Relaxed surfaces of InLiO2 (I41/amd)

Miller indices refer to the conventional cell with roughly a = 4.3 Å, c = 9.3 Å. A slab's termination, or an adsorbate's site, needn't be the most stable one. Unless it was free, the lattice is the bulk crystal's, which may come from another functional.

A (101) slab (6 In, 6 Li and 12 O atoms), relaxed in r2SCAN:
24
Lattice="4.3252 0 0 -2.1626 5.1372 0 0 0 25.129" pbc="T T F"
O 2.163 1.506 7.264
Li 0 1.551 7.37
In 2.163 3.314 8.2
O 0 3.43 8.292
O 0 0.154 8.914
In 2.163 0.344 9.046
O 2.163 2.304 10.106
Li 0 2.609 10.22
Li 2.163 4.494 11.108
O 0 4.647 11.116
In 2.163 1.479 12.068
O 0 1.625 12.147
O 2.163 3.48 12.982
In 0 3.625 13.061
O 2.163 0.458 14.014
Li 0 0.61 14.021
Li 2.163 2.496 14.909
O 0 2.801 15.023
In 0 4.76 16.083
O 2.163 4.951 16.215
O 2.163 1.675 16.837
In 0 1.79 16.929
Li 2.163 3.553 17.759
O 0 3.599 17.865

A (100) slab (10 In, 10 Li and 20 O atoms), relaxed in r2SCAN:
40
Lattice="4.3252 0 0 0 9.3196 0 0 0 22.9904" pbc="T T F"
O 2.163 0.252 7.06
O 0 2.078 7.06
In 2.163 2.4 7.157
O 2.163 4.504 7.167
Li 0 4.902 7.214
Li 2.163 6.748 7.214
O 0 7.145 7.167
In 0 9.25 7.157
Li 2.163 0.159 9.332
Li 0 2.171 9.332
O 2.163 2.412 9.321
In 2.163 4.631 9.328
O 0 4.83 9.334
O 2.163 6.819 9.334
In 0 7.018 9.328
O 0 9.237 9.321
O 2.163 0.156 11.495
O 0 2.174 11.495
In 2.163 2.332 11.495
O 2.163 4.487 11.495
Li 0 4.659 11.495
Li 2.163 6.99 11.495
O 0 7.162 11.495
In 0 9.318 11.495
Li 2.163 0.159 13.658
Li 0 2.171 13.658
O 2.163 2.412 13.669
In 2.163 4.631 13.662
O 0 4.83 13.657
O 2.163 6.819 13.657
In 0 7.018 13.662
O 0 9.237 13.669
In 2.163 2.4 15.833
O 2.163 4.504 15.823
Li 0 4.902 15.777
Li 2.163 6.748 15.777
O 0 7.145 15.823
In 0 9.25 15.833
O 2.163 0.252 15.931
O 0 2.078 15.931

A (001) slab (6 In, 6 Li and 12 O atoms), relaxed in r2SCAN:
24
Lattice="4.3252 0 0 0 4.3252 0 0 0 26.2877" pbc="T T F"
O 0 2.163 7.272
In 2.163 2.163 7.302
O 2.163 0 7.427
Li 0 0 7.452
Li 0 2.163 9.439
O 2.163 2.163 9.463
In 2.163 0 9.642
O 0 0 9.757
O 2.163 0 11.801
In 0 0 11.962
Li 2.163 2.163 11.962
O 0 2.163 12.151
O 0 0 14.137
Li 2.163 0 14.326
In 0 2.163 14.326
O 2.163 2.163 14.487
O 0 2.163 16.531
In 2.163 2.163 16.646
Li 0 0 16.848
O 2.163 0 16.825
Li 0 2.163 18.835
O 2.163 2.163 18.86
O 0 0 19.016
In 2.163 0 18.986
